Relaxed point defects in Ga3AlO6 (Cm)

Each is one defect in a periodic cell, named by the atoms that it adds and removes. Nearby atoms may have rearranged, and its site needn't be the most stable one. Unless it was free, the lattice is the bulk crystal's, which may come from another functional.

One interstitial Ga atom (Al10Ga31O60, charge +1), loosely relaxed in r2SCAN:
101
Lattice="4.6669 -7.4914 5.5947 4.6669 7.4914 5.5947 -2.7929 0 11.1965" pbc="T T T"
O 1.595 -0.015 3.089
Ga 1.196 0.891 4.682
O 2.915 -1.461 4.891
O 3.015 1.428 4.938
O 2.887 4.479 4.933
O 2.881 -4.473 4.959
Ga -1.184 0.073 5.137
O 0.385 -0.036 6.234
Ga 3.296 -4.48 6.749
Ga 3.261 -1.512 6.685
Ga 3.279 4.507 6.716
Ga 3.344 1.518 6.79
O 4.32 -2.975 7.007
O 4.291 -0.019 7.013
O 4.332 3.018 7.012
O 4.327 -5.968 7.075
O 4.305 5.995 7.052
Ga 0.069 -1.519 7.433
Ga 6.107 0.001 7.476
Ga 0.041 1.541 7.473
O 1.899 -4.439 8.01
O 1.979 1.494 8.048
O 1.964 4.478 8.043
O 1.982 -1.487 8.051
O 6.128 -4.431 8.707
O 6.021 -1.506 8.806
O -0.049 0.021 8.776
O 6.006 1.528 8.799
O 6.062 4.52 8.778
Al 1.781 -2.996 9.384
Al 1.807 0.001 9.394
Al 1.788 3.009 9.403
Al 7.843 -1.482 9.499
Al 7.834 1.512 9.5
O 3.282 -5.933 9.667
O 3.61 -3.089 9.709
O 3.63 -0.009 9.695
O 3.621 3.067 9.702
O 3.526 6.042 9.689
Ga 4.622 -4.641 10.01
Ga 4.589 -1.561 9.999
Ga -1.431 0.01 10.042
Ga 4.588 1.533 10.008
Ga 4.635 4.607 9.974
O 1.268 -4.438 10.483
O 1.481 -1.5 10.468
O 1.515 1.502 10.483
O 1.406 4.494 10.475
O 7.542 0.015 10.613
O 5.104 4.572 11.749
O 5.102 -1.519 11.754
O -0.849 0.006 11.775
O 5.11 1.523 11.756
O 5.025 -4.485 11.869
Ga 1.805 -4.532 12.242
Ga 1.884 -1.531 12.244
Ga 1.845 4.547 12.248
Ga 1.905 1.525 12.264
O 2.781 -6.13 12.437
Ga 7.963 0.02 12.404
O 2.812 6.132 12.455
O 2.827 -3.056 12.6
O 2.861 -0.012 12.583
O 2.862 3.06 12.578
Ga 4.708 -2.986 12.937
Ga 4.74 -0.002 12.873
Ga -1.213 1.513 12.941
Ga 4.734 3.046 12.855
Ga -1.259 -1.487 12.973
O 6.552 -0.015 13.627
O 0.606 -4.513 13.703
O 0.683 -1.558 13.656
O 0.703 1.529 13.684
O 0.655 4.554 13.689
O 4.601 -1.535 14.328
O 4.539 1.515 14.303
O 4.587 4.539 14.334
O 4.614 -4.524 14.403
Al 0.631 -0.097 14.843
Al 6.394 -1.567 14.885
Al 6.249 1.604 14.892
Al 0.48 3.063 14.939
Al 0.434 -3.003 15.019
O 2.225 -5.985 15.319
O 2.235 6 15.334
O 2.259 -2.985 15.39
O 2.349 -0.024 15.351
O 2.264 3.004 15.382
Ga 3.248 -4.497 15.659
Ga 3.33 -1.528 15.688
Ga 3.28 1.513 15.682
Ga 3.271 4.512 15.656
O 6.097 -0.027 16.092
O 3.844 -4.483 17.383
O 3.891 -1.449 17.447
O 3.849 1.459 17.442
O 3.796 4.508 17.41
Ga 6.147 -0.028 17.952
Ga 3.423 -2.987 18.58
Ga 3.423 3.015 18.593
O 5.166 0.015 19.438

One interstitial Ga atom (Al10Ga31O60, charge +2, atomic moments summing to 0.9 μB), loosely relaxed in r2SCAN:
101
Lattice="4.6669 -7.4914 5.5947 4.6669 7.4914 5.5947 -2.7929 0 11.1965" pbc="T T T"
O 1.561 -0.002 3.103
Ga 1.153 0.843 4.676
O 2.913 -1.451 4.895
O 2.937 1.436 4.948
O 2.901 4.467 4.938
O 2.89 -4.466 4.951
O 0.381 0.006 6.193
Ga 3.321 -4.476 6.727
Ga 3.262 -1.516 6.69
Ga 3.308 4.487 6.718
Ga 3.318 1.512 6.801
O 4.343 -2.965 7.012
O 4.29 -0.014 7.005
O 4.353 2.988 7.006
O 4.324 5.977 7.046
O 4.337 -5.97 7.06
Ga 0.06 -1.521 7.437
Ga 6.08 0.004 7.524
Ga -0.01 1.538 7.478
O 1.95 -4.454 8.01
O 1.963 -1.473 8.034
O 1.95 1.499 8.043
O 1.953 4.468 8.011
O 6.077 -4.484 8.772
O 6.017 -1.518 8.811
O -0.067 0.01 8.753
O 6.008 1.531 8.808
O 6.065 4.521 8.781
Al 1.767 -2.981 9.38
Al 1.79 0.014 9.392
Al 1.779 3.007 9.393
Al 7.848 -1.488 9.513
Al 7.847 1.506 9.51
O 3.456 -6.024 9.703
O 3.592 -3.018 9.688
O 3.622 0.022 9.682
O 3.611 3.074 9.687
O 3.52 6.039 9.689
Ga 4.569 -4.536 9.99
Ga 4.589 -1.507 10.012
Ga -1.445 -0.001 10.042
Ga 4.585 1.558 10.017
Ga 4.63 4.609 9.975
O 1.377 -4.472 10.461
O 1.466 -1.487 10.467
O 1.48 1.514 10.484
O 1.39 4.501 10.46
O 7.551 0.007 10.623
Ga 3.368 7.465 10.861
O 5.03 -4.533 11.811
O 5.102 -1.513 11.76
O -0.853 -0.008 11.776
O 5.106 1.533 11.761
O 5.081 4.58 11.761
Ga 1.808 -4.535 12.246
Ga 1.889 -1.521 12.243
Ga 1.833 4.557 12.238
Ga 1.898 1.535 12.266
O 2.737 -6.159 12.434
Ga 7.988 0.009 12.406
O 2.762 6.182 12.419
O 2.839 -3.052 12.582
O 2.86 0.003 12.581
O 2.856 3.072 12.583
Ga 4.718 -3.001 12.914
Ga 4.742 0.008 12.889
Ga -1.214 1.501 12.93
Ga 4.738 3.041 12.883
Ga -1.244 -1.505 12.969
O 6.585 0.006 13.625
O 0.618 -4.507 13.707
O 0.674 -1.545 13.655
O 0.685 1.524 13.692
O 0.633 4.521 13.688
O 4.61 -1.512 14.314
O 4.593 1.526 14.307
O 4.599 4.525 14.342
O 4.595 -4.505 14.367
Al 6.4 -1.572 14.854
Al 0.631 -0.088 14.856
Al 6.359 1.584 14.861
Al 0.438 -2.994 15.022
Al 0.475 3.039 14.966
O 2.241 -5.978 15.333
O 2.242 5.979 15.322
O 2.27 -2.964 15.402
O 2.35 -0.005 15.374
O 2.27 2.969 15.404
Ga 3.253 -4.485 15.667
Ga 3.352 -1.51 15.687
Ga 3.341 1.506 15.685
Ga 3.265 4.492 15.66
O 6.097 -0.001 16.038
O 3.839 -4.471 17.402
O 3.948 1.418 17.45
O 3.825 4.48 17.405
O 3.962 -1.408 17.452
Ga 5.938 0.006 17.876
Ga 3.435 -2.985 18.592
Ga 3.441 3.005 18.606
O 5.16 0.007 19.472

One interstitial Al atom (Al11Ga30O60, charge +3), loosely relaxed in r2SCAN:
101
Lattice="4.6669 -7.4914 5.5947 4.6669 7.4914 5.5947 -2.7929 0 11.1965" pbc="T T T"
Ga 1.502 1.505 1.811
O 1.387 0.028 3.229
Al 3.215 -2.96 3.869
Ga -0.07 -0.014 4.386
O 2.944 -4.475 4.93
O 2.922 -1.426 4.946
O 2.919 4.437 4.944
O 2.975 1.504 4.997
Al 4.542 1.498 5.919
O 0.521 0.106 6.176
Ga 1.795 1.503 6.355
Ga 3.309 -4.461 6.721
Ga 3.304 -1.419 6.748
Ga 3.304 4.424 6.746
O 4.297 -5.989 7.032
O 4.323 0.1 7
O 4.323 2.905 6.995
O 4.303 -2.942 7.06
O 4.303 5.947 7.059
Ga 0.097 -1.505 7.381
Ga 6.199 -0.06 7.486
Ga 6.199 3.068 7.485
Ga -0.298 1.502 7.785
O 2.001 -4.456 8.042
O 1.957 -1.442 8.06
O 1.957 4.446 8.061
O 1.816 1.502 8.157
O 6.054 -4.512 8.824
O 6.052 -1.531 8.821
O -0.117 -0.058 8.831
O 6.074 1.503 8.782
O 6.054 4.539 8.821
Al 1.753 -2.998 9.389
Al 1.777 -0.005 9.435
Al 1.779 3.009 9.435
Al 7.883 -1.522 9.462
O 3.615 -5.988 9.715
O 3.575 -2.999 9.746
O 3.608 -0.013 9.709
O 3.61 3.015 9.709
O 3.579 6.001 9.743
Ga 4.612 1.5 9.945
Ga 4.598 -4.472 9.982
Ga 4.612 -1.507 10.02
Ga 4.614 4.509 10.019
Ga -1.479 -0.046 10.137
O 1.359 -4.533 10.465
O 1.448 -1.505 10.516
O 7.612 -0.008 10.524
O 1.455 1.502 10.542
O 1.451 4.508 10.516
O 5.171 1.5 11.695
O 5.187 -4.593 11.771
O 5.167 -1.546 11.763
O 5.171 4.548 11.762
O -0.888 0.004 11.857
Ga 1.775 -4.459 12.251
Ga 1.888 -1.503 12.294
Ga 7.976 -0.025 12.314
Ga 1.882 1.5 12.319
Ga 1.891 4.503 12.294
O 2.772 -5.99 12.516
O 2.891 -3.032 12.564
O 2.893 6.034 12.564
O 2.889 -0.003 12.669
O 2.892 3.003 12.667
Ga 4.816 -0.012 12.847
Ga 4.819 3.013 12.843
Ga 4.762 -2.984 12.977
Ga -1.273 -1.502 12.988
O 6.67 -0.031 13.637
O 0.595 -4.481 13.692
O 0.626 -1.475 13.696
O 0.618 1.503 13.734
O 0.625 4.483 13.693
O 4.759 1.5 14.181
O 4.615 -1.483 14.348
O 4.616 4.487 14.347
O 4.55 -4.429 14.425
Al 0.437 -0.044 14.934
Al 6.509 1.499 14.917
Al 0.44 3.055 14.935
Al 6.422 -1.493 14.984
O 2.293 -5.988 15.291
O 2.244 -2.92 15.366
O 2.244 5.928 15.364
O 2.273 0.153 15.525
Ga 3.614 1.513 15.495
O 2.274 2.863 15.519
Ga 3.188 -4.439 15.731
Ga 3.292 -1.447 15.67
Ga 3.295 4.457 15.672
O 6.034 0.041 16.059
O 3.829 -1.479 17.427
O 3.603 1.508 17.368
O 3.831 4.488 17.43
O 3.779 -4.488 17.451
Ga 6.443 -0.032 17.846
Ga 3.396 -2.979 18.58
O 5.263 -0.004 19.286
Al 5.098 1.505 20.632

O in place of one Ga atom (Al10Ga29O61, charge +1), loosely relaxed in r2SCAN:
100
Lattice="4.6669 -7.4914 5.5947 4.6669 7.4914 5.5947 -2.7929 0 11.1965" pbc="T T T"
O 1.372 0.025 3.169
Al 3.19 2.963 3.841
Al 3.2 0.002 3.851
Ga -0.051 -0.011 4.395
O 2.85 -4.454 4.877
O 2.859 -1.489 4.936
O 2.864 1.493 4.941
O 2.861 4.486 4.921
O 0.458 -0.004 6.178
O 4.104 -6.15 6.749
Ga 3.085 -4.478 6.663
Ga 3.251 -1.505 6.73
Ga 3.253 1.512 6.734
Ga 3.238 4.562 6.722
O 4.219 -3.061 7.028
O 4.257 3.024 7.025
O 4.262 -0.004 7.053
O 4.353 5.95 7.118
Ga 6.113 -3.04 7.369
Ga 0.102 -1.501 7.355
Ga 6.142 -0.009 7.407
Ga 0.1 1.492 7.357
O 1.953 -4.504 8.095
O 1.966 -1.497 8.088
O 1.965 1.49 8.087
O 1.967 4.488 8.088
O 6.003 -4.539 8.756
O 6.043 -1.495 8.831
O -0.047 -0.006 8.775
O 6.048 1.475 8.819
O 6.036 4.492 8.772
Al 1.774 -2.989 9.427
Al 1.779 0 9.424
Al 1.783 2.992 9.414
O 3.616 -5.995 9.672
O 3.611 -2.999 9.735
O 3.614 0.001 9.749
O 3.616 2.997 9.743
O 3.601 5.971 9.786
Ga 4.619 -4.502 10.035
Ga -1.424 0.004 10.024
Ga 4.627 1.501 10.047
Ga 4.651 4.488 10.032
Ga 4.618 -1.503 10.055
O 1.468 -4.499 10.516
O 1.464 -1.493 10.534
O 1.46 1.497 10.533
O 1.434 4.481 10.526
O 7.581 0.177 10.7
O 5.146 -4.5 11.79
O 5.174 -1.507 11.797
O -0.9 0.007 11.786
O 5.172 1.513 11.8
O 5.174 4.479 11.799
O 7.999 0.191 12.024
Ga 1.869 -4.49 12.292
Ga 1.881 -1.493 12.318
Ga 1.896 1.481 12.311
Ga 1.86 4.486 12.293
O 2.864 -5.995 12.639
O 2.88 -2.999 12.629
O 2.913 -0.007 12.636
O 2.872 2.999 12.629
O 2.854 5.978 12.687
Ga 4.771 -2.996 12.97
Ga -1.256 -1.502 12.952
Ga 4.823 -0.004 12.96
Ga -1.194 1.446 12.993
Ga 4.742 2.992 12.991
O 0.582 -4.478 13.656
O 0.588 -1.484 13.686
O 0.622 1.493 13.695
O 0.563 4.451 13.662
O 6.535 -0.001 13.826
O 4.627 -4.509 14.372
O 4.61 -1.533 14.392
O 4.602 1.53 14.396
O 4.62 4.505 14.379
Al 0.402 -2.949 15.004
Al 6.441 -1.498 15.018
Al 6.431 1.473 15.026
O 2.215 -5.987 15.325
O 2.224 -2.992 15.355
O 2.23 -0.002 15.375
O 2.224 2.999 15.36
O 2.183 5.999 15.395
Ga 3.249 -4.49 15.615
Ga 3.248 4.496 15.636
Ga 3.258 -1.498 15.655
Ga 3.249 1.498 15.662
O 6.09 -0.009 16.19
O 3.659 -4.557 17.411
O 3.728 -1.525 17.442
O 3.757 1.485 17.436
O 3.803 4.49 17.384
Ga 6.519 -0.007 17.959
Ga 3.347 3.015 18.55
O 5.245 -0.02 19.39
Al 5.083 -1.638 20.515
Al 5.092 1.622 20.524

O in place of one Ga atom (Al10Ga29O61, charge -1), loosely relaxed in r2SCAN:
100
Lattice="4.6669 -7.4914 5.5947 4.6669 7.4914 5.5947 -2.7929 0 11.1965" pbc="T T T"
O 1.378 -0.026 3.194
Al 3.176 -0.005 3.85
Al 3.182 2.976 3.835
Al 3.172 -2.999 3.863
Ga -0.075 0.016 4.367
O 2.862 -1.504 4.949
O 2.86 1.494 4.947
O 2.863 4.475 4.906
O 2.856 -4.504 4.965
O 0.435 0.002 6.165
Ga 3.259 -1.526 6.738
Ga 3.255 1.516 6.735
Ga 3.174 4.553 6.698
O 4.273 6.065 6.739
Ga 3.3 -4.635 6.777
O 4.262 -3.024 7.039
O 4.234 3.049 7.048
O 4.394 -5.975 7.112
O 4.257 0.002 7.053
Ga 6.139 -3.008 7.371
Ga 0.09 -1.487 7.359
Ga 6.146 0.003 7.408
Ga 0.087 1.496 7.351
Ga 6.126 3.027 7.398
O 1.953 -4.489 8.098
O 1.957 -1.49 8.082
O 1.957 1.5 8.079
O 1.947 4.504 8.075
O 6.053 -4.46 8.811
O 6.021 -1.499 8.801
O -0.046 0.004 8.781
O 6.037 1.479 8.847
O 5.999 4.528 8.777
Al 1.776 -3.01 9.417
Al 1.771 0 9.421
Al 1.777 3.009 9.412
Al 7.881 1.548 9.451
O 3.603 -3.001 9.738
O 3.605 0.001 9.73
O 3.609 3.001 9.729
O 3.602 5.992 9.677
O 3.57 -5.971 9.822
Ga 4.632 -4.497 10.021
Ga 4.614 -1.502 10.038
Ga 4.609 4.508 10.038
Ga -1.431 -0.003 10.06
Ga 4.609 1.5 10.057
O 1.415 -4.489 10.54
O 1.47 -1.5 10.532
O 7.666 -0.152 10.545
O 1.481 1.504 10.527
O 1.469 4.512 10.506
O 5.135 -4.486 11.797
O 5.087 -1.513 11.799
O -0.793 0.012 11.78
O 5.129 1.506 11.802
O 5.121 4.5 11.794
O 7.759 -0.493 11.96
Ga 1.822 -4.497 12.319
Ga 1.873 -1.484 12.325
Ga 1.862 1.494 12.327
Ga 1.847 4.495 12.29
O 2.842 -3.011 12.641
O 2.893 0.007 12.646
O 2.863 3.007 12.626
O 2.865 5.991 12.617
O 2.847 -5.979 12.683
Ga -1.29 1.524 12.947
Ga 4.732 -2.995 12.977
Ga -1.257 -1.424 12.965
Ga 4.836 0.003 12.987
Ga 4.766 2.996 12.976
O 0.547 -4.485 13.704
O 0.591 -1.499 13.701
O 0.575 1.499 13.698
O 0.582 4.497 13.67
O 6.508 0.012 13.857
O 4.629 -4.502 14.377
O 4.57 -1.553 14.4
O 4.573 1.556 14.403
O 4.628 4.51 14.378
Al 6.409 -1.437 15.014
Al 6.413 1.467 15.018
O 2.254 5.98 15.283
O 2.235 -5.982 15.366
O 2.209 -3.01 15.371
O 2.208 0.003 15.378
O 2.214 3.002 15.366
Ga 3.256 4.489 15.635
Ga 3.264 -4.486 15.652
Ga 3.22 -1.502 15.658
Ga 3.232 1.501 15.663
O 6.047 0.008 16.223
O 3.866 -4.452 17.384
O 3.735 -1.487 17.426
O 3.706 1.519 17.446
O 3.715 4.532 17.419
Ga 6.515 0.005 17.972
O 5.227 0.008 19.355
Al 5.088 -1.592 20.556

O in place of one Ga atom (Al10Ga29O61, charge -3), loosely relaxed in r2SCAN:
100
Lattice="4.6669 -7.4914 5.5947 4.6669 7.4914 5.5947 -2.7929 0 11.1965" pbc="T T T"
Ga 1.34 1.49 1.746
Ga 1.329 -1.492 1.753
O 1.299 0.009 3.171
Al 3.15 -2.975 3.781
Al 3.144 -0.005 3.801
Ga -0.075 0.031 4.459
O 2.9 -4.453 4.839
O 2.977 4.423 4.807
O 2.823 -1.49 4.915
O 2.835 1.492 4.897
O 0.487 0.025 6.227
Ga 3.046 4.562 6.637
Ga 3.103 -4.559 6.656
Ga 3.249 -1.519 6.71
Ga 3.242 1.529 6.697
O 4.129 -6.053 6.967
O 4.196 -3.055 7.006
O 4.23 0.007 6.982
O 4.189 3.066 6.985
O 4.134 6.028 6.965
Ga 6.086 3.003 7.34
Ga 6.089 -2.997 7.38
Ga 0.123 -1.49 7.41
Ga 6.109 -0.006 7.392
Ga 0.118 1.548 7.408
O 1.998 -1.469 8.105
O 1.988 1.498 8.091
O 2.029 -4.42 8.172
O 2.016 4.442 8.199
O 6.016 1.521 8.741
O 5.988 -4.51 8.764
O 5.99 -1.499 8.794
O -0.025 0.008 8.809
O 5.97 4.504 8.765
Al 1.831 -2.986 9.444
Al 7.814 -1.51 9.394
Al 1.847 0.019 9.411
Al 1.81 3.021 9.437
O 3.694 0.069 9.685
O 3.628 -5.924 9.835
O 3.67 -2.887 9.844
O 3.652 2.965 9.797
O 3.627 5.985 9.848
Ga -1.448 0.004 10.024
Ga 4.651 -4.417 10.094
Ga 4.636 4.481 10.095
Ga 4.746 1.515 10.152
Ga 4.7 -1.387 10.314
O 7.512 0.018 10.447
O 1.489 -1.475 10.524
O 1.49 1.494 10.523
O 1.512 -4.454 10.574
O 1.527 4.465 10.594
O 5.889 -1.805 11.715
O 5.606 1.748 11.731
O -0.968 -0.003 11.797
O 5.169 -4.441 11.86
O 5.188 4.511 11.851
O 4.076 -0.638 12.175
Ga 1.897 -4.509 12.34
Ga 1.771 -1.584 12.318
Ga 7.553 -0.03 12.287
Ga 1.847 1.509 12.301
Ga 1.916 4.47 12.349
O 2.934 2.949 12.619
O 2.893 -6.007 12.675
O 2.888 -3 12.672
O 2.749 -0.066 12.69
O 2.897 5.988 12.679
Ga 4.805 -2.772 13.007
Ga 4.83 2.9 13.02
O 0.545 -4.481 13.625
O 0.546 1.478 13.641
O 0.557 4.471 13.612
O 0.496 -1.509 13.669
O 6.753 0.003 13.907
O 4.635 -4.532 14.426
O 4.64 4.534 14.41
O 4.674 1.655 14.477
O 4.672 -1.682 14.562
Al 6.436 -1.46 15.042
Al 6.433 1.468 15.021
Al 0.394 2.961 14.953
O 2.206 -5.987 15.302
O 2.18 -2.98 15.313
O 2.188 -0.002 15.319
O 2.224 2.966 15.268
O 2.205 5.999 15.298
Ga 3.217 -4.472 15.608
Ga 3.229 -1.494 15.617
Ga 3.265 1.477 15.586
Ga 3.21 4.481 15.603
O 6.093 0.012 16.212
O 3.668 -4.51 17.392
O 3.652 -1.503 17.41
O 3.662 1.494 17.387
O 3.688 4.517 17.38
Ga 6.542 -0.012 17.956
O 5.222 -0.004 19.255
Al 5.04 1.512 20.577

O in place of one Ga atom (Al10Ga29O61, charge -5), loosely relaxed in r2SCAN:
100
Lattice="4.6669 -7.4914 5.5947 4.6669 7.4914 5.5947 -2.7929 0 11.1965" pbc="T T T"
Ga 1.234 -1.502 1.785
Ga 1.228 1.491 1.782
O 1.258 -0.003 3.195
Al 3.128 -0.004 3.795
Ga -0.109 -0.004 4.502
O 3.108 -4.455 4.763
O 3.085 4.437 4.769
O 2.829 -1.487 4.918
O 2.827 1.478 4.92
O 0.488 0.009 6.259
Ga 2.962 -4.556 6.609
Ga 2.962 4.55 6.618
Ga 3.18 -1.518 6.739
Ga 3.186 1.513 6.74
O 4.027 -6.038 6.953
O 4.13 -3.056 7.003
O 4.196 -0.004 7.013
O 4.135 3.051 7.003
O 4.034 6.026 6.956
Ga 6.026 -2.993 7.392
Ga 6.088 -0.004 7.389
Ga 6.033 2.983 7.386
Ga 0.072 -1.437 7.494
Ga 0.078 1.457 7.485
O 1.969 -1.463 8.168
O 1.967 1.466 8.163
O 2.054 -4.381 8.266
O 2.053 4.376 8.275
O 5.951 -4.495 8.804
O 6.042 -1.508 8.774
O 6.043 1.503 8.767
O 5.958 4.482 8.81
O -0.061 0.002 8.865
Al 1.857 -2.961 9.5
Al 1.842 0.002 9.506
Al 1.853 2.967 9.503
O 3.621 -5.942 9.848
O 3.62 0.001 9.773
O 3.686 -2.861 9.897
O 3.677 2.869 9.891
O 3.624 5.934 9.853
Ga -1.538 -0.007 10.067
Ga 4.626 -4.412 10.163
Ga 4.64 4.405 10.178
Ga 4.85 -1.371 10.343
O 7.872 -0.009 10.345
Ga 4.84 1.386 10.328
O 1.486 -4.451 10.592
O 1.424 -1.496 10.591
O 1.424 1.5 10.59
O 1.48 4.456 10.599
O 5.585 0.022 11.326
O 5.776 -2.327 11.698
O 5.758 2.388 11.656
O -1.078 -0.004 11.831
O 5.153 -4.666 11.898
O 5.155 4.7 11.908
Ga 7.381 -0.011 12.159
Ga 1.906 -4.467 12.335
Ga 1.904 4.477 12.341
Ga 1.871 -1.455 12.375
Ga 1.872 1.462 12.374
O 2.869 -6.004 12.624
O 2.926 -2.966 12.638
O 2.926 2.976 12.639
O 2.864 6.015 12.632
O 2.846 0.003 12.668
Ga 4.813 -3.034 13.114
Ga 4.815 3.048 13.11
O 0.536 -4.466 13.57
O 0.532 4.46 13.577
O 0.479 -1.501 13.664
O 0.48 1.496 13.664
O 6.774 -0.004 13.898
O 4.619 -4.538 14.459
O 4.682 -1.67 14.465
O 4.682 1.673 14.455
O 4.622 4.541 14.461
Al 0.375 -2.953 14.95
Al 6.452 -1.483 14.992
Al 6.45 1.479 14.987
Al 0.372 2.942 14.952
O 2.282 -5.961 15.171
O 2.218 -2.93 15.242
O 2.217 2.925 15.246
O 2.279 5.945 15.179
O 2.182 -0.005 15.327
Ga 3.174 -4.444 15.644
Ga 3.275 -1.467 15.578
Ga 3.275 1.458 15.567
Ga 3.182 4.433 15.644
O 6.044 0.002 16.157
O 3.582 -4.512 17.421
O 3.618 -1.509 17.391
O 3.619 1.497 17.381
O 3.59 4.503 17.421
Ga 6.519 0.006 17.883
O 5.214 -0.002 19.163
Al 5.1 -1.53 20.513
Al 5.103 1.512 20.507

O in place of one Ga atom (Al10Ga29O61, charge -2, atomic moments summing to 0.9 μB), loosely relaxed in r2SCAN:
100
Lattice="4.6669 -7.4914 5.5947 4.6669 7.4914 5.5947 -2.7929 0 11.1965" pbc="T T T"
O 1.427 0.015 3.238
Al 3.178 -3.021 3.885
Al 3.181 0.009 3.869
Al 3.181 3.011 3.868
Ga -0.072 -0.006 4.323
O 2.883 4.53 4.937
O 2.879 -4.539 4.968
O 2.884 -1.505 4.956
O 2.885 1.519 4.958
O 0.446 -0.001 6.154
Ga 3.264 -1.516 6.745
Ga 3.27 1.574 6.746
Ga 3.274 4.755 6.733
Ga 3.301 -4.669 6.77
O 4.241 -3.039 7.028
O 4.245 0.023 7.043
O 4.24 3.097 7.024
O 4.409 -5.981 7.15
Ga 0.096 -1.49 7.335
Ga 0.095 1.485 7.336
O 4.442 5.96 7.292
Ga 6.12 -3.025 7.367
Ga 6.139 0.005 7.375
Ga 6.112 3.04 7.386
O 1.951 -4.5 8.082
O 1.959 -1.489 8.08
O 1.959 1.504 8.079
O 1.945 4.518 8.07
O 6.065 -4.439 8.829
O 5.996 -1.516 8.762
O -0.046 0.002 8.783
O 6.011 1.492 8.794
O 6.078 4.424 8.853
Al 1.773 -3.023 9.407
Al 1.771 0 9.418
Al 1.775 3.018 9.399
O 3.599 -3.015 9.728
O 3.607 0 9.726
O 3.603 3.009 9.729
O 3.564 -5.994 9.812
O 3.55 5.992 9.855
Ga 4.627 -4.518 10.008
Ga 4.61 -1.513 10.02
Ga 4.612 1.508 10.035
Ga 4.622 4.518 10.001
Ga -1.411 -0.002 10.085
O 7.485 -0.065 10.367
O 1.436 -4.506 10.521
O 1.483 -1.506 10.522
O 1.482 1.504 10.52
O 1.435 4.497 10.514
O 7.46 -0.306 11.707
O 5.128 -4.499 11.784
O 5.069 -1.518 11.783
O -0.748 0.004 11.792
O 5.118 1.506 11.787
O 5.127 4.494 11.783
Ga 1.827 -4.505 12.3
Ga 1.867 -1.495 12.321
Ga 1.858 1.491 12.322
Ga 1.849 4.495 12.287
O 2.847 -3.018 12.629
O 2.891 0.002 12.642
O 2.861 3.005 12.619
O 2.859 -5.986 12.672
O 2.857 5.983 12.686
Ga 4.75 -3.006 12.969
Ga -1.232 -1.477 12.959
Ga 4.843 -0.004 12.964
Ga -1.274 1.488 12.964
Ga 4.762 2.998 12.965
O 0.576 -4.522 13.696
O 0.597 -1.512 13.71
O 0.592 1.52 13.708
O 0.583 4.513 13.67
O 6.486 -0.005 13.88
O 4.622 -4.515 14.372
O 4.554 -1.572 14.387
O 4.562 1.57 14.387
O 4.626 4.515 14.374
Al 6.396 -1.449 15.012
Al 6.404 1.442 15.012
O 2.221 -6.008 15.372
O 2.209 -3.028 15.369
O 2.213 0.007 15.369
O 2.217 3.028 15.358
O 2.224 5.999 15.387
Ga 3.212 -1.51 15.644
Ga 3.263 -4.507 15.654
Ga 3.223 1.518 15.651
Ga 3.27 4.503 15.656
O 6.015 0.001 16.229
O 3.856 -4.469 17.39
O 3.708 -1.502 17.411
O 3.705 1.52 17.424
O 3.863 4.476 17.395
Ga 6.528 -0.002 17.955
O 5.228 -0.003 19.299
Al 5.074 -1.583 20.53
Al 5.07 1.561 20.585

O in place of one Ga atom (Al10Ga29O61, charge -4, atomic moments summing to 0.9 μB), relaxed in r2SCAN:
100
Lattice="4.6669 -7.4914 5.5947 4.6669 7.4914 5.5947 -2.7929 0 11.1965" pbc="T T T"
Ga 1.282 -1.495 1.768
Ga 1.281 1.493 1.768
O 1.265 -0.001 3.186
Al 3.128 -0.001 3.8
Ga -0.118 0 4.466
O 3.02 -4.442 4.802
O 3.017 4.439 4.803
O 2.827 -1.485 4.924
O 2.826 1.484 4.924
O 0.474 0 6.231
Ga 3.022 -4.546 6.642
Ga 3.022 4.544 6.642
Ga 3.211 -1.514 6.732
Ga 3.21 1.512 6.732
O 4.071 -6.033 6.965
O 4.163 -3.048 7.011
O 4.215 -0.001 7.03
O 4.163 3.047 7.011
O 4.071 6.031 6.966
Ga 6.058 -2.993 7.381
Ga 0.097 -1.472 7.44
Ga 6.112 -0.001 7.379
Ga 0.097 1.473 7.44
Ga 6.059 2.991 7.381
O 1.971 -1.468 8.139
O 1.97 1.468 8.138
O 2.036 -4.393 8.232
O 2.035 4.392 8.232
O 5.959 -4.491 8.792
O 6.03 -1.494 8.783
O -0.054 0 8.833
O 6.03 1.492 8.783
O 5.959 4.489 8.793
Al 1.837 -2.973 9.483
Al 1.811 0 9.483
Al 1.836 2.973 9.483
O 3.615 0 9.774
O 3.614 -5.935 9.855
O 3.669 -2.878 9.861
O 3.667 2.879 9.859
O 3.614 5.935 9.855
Ga -1.506 -0.001 10.043
Ga 4.627 -4.42 10.132
Ga 4.627 4.42 10.133
Ga 4.79 -1.388 10.267
Ga 4.788 1.389 10.265
O 7.793 -0.002 10.38
O 1.487 -4.454 10.587
O 1.428 -1.498 10.569
O 1.428 1.498 10.569
O 1.487 4.456 10.587
O 5.534 0.006 11.498
O 5.705 -2.168 11.697
O 5.704 2.177 11.693
O -1.045 -0.001 11.812
O 5.175 -4.59 11.878
O 5.174 4.593 11.878
Ga 7.46 -0.001 12.217
Ga 1.896 -4.471 12.338
Ga 1.895 4.471 12.339
Ga 1.859 -1.457 12.363
Ga 1.86 1.456 12.363
O 2.88 -5.995 12.642
O 2.911 -2.966 12.637
O 2.91 2.966 12.637
O 2.879 5.995 12.643
O 2.836 -0.001 12.656
Ga 4.789 -2.998 13.105
Ga 4.788 3 13.105
O 0.539 -4.475 13.603
O 0.538 4.474 13.603
O 0.482 -1.501 13.667
O 0.482 1.5 13.667
O 6.796 0 13.924
O 4.624 -4.531 14.436
O 4.624 4.531 14.436
O 4.674 -1.661 14.474
O 4.674 1.66 14.473
Al 0.37 -2.952 14.964
Al 6.438 -1.474 15.009
Al 6.438 1.474 15.009
Al 0.37 2.95 14.963
O 2.259 -5.958 15.222
O 2.259 5.956 15.222
O 2.209 -2.946 15.266
O 2.177 -0.001 15.336
O 2.209 2.945 15.266
Ga 3.199 -4.447 15.635
Ga 3.261 -1.469 15.581
Ga 3.261 1.468 15.58
Ga 3.2 4.446 15.636
O 6.054 0.001 16.183
O 3.623 -4.506 17.412
O 3.632 -1.505 17.391
O 3.632 1.503 17.391
O 3.623 4.504 17.412
Ga 6.539 0 17.91
O 5.224 -0.001 19.191
Al 5.087 -1.52 20.542
Al 5.088 1.516 20.542
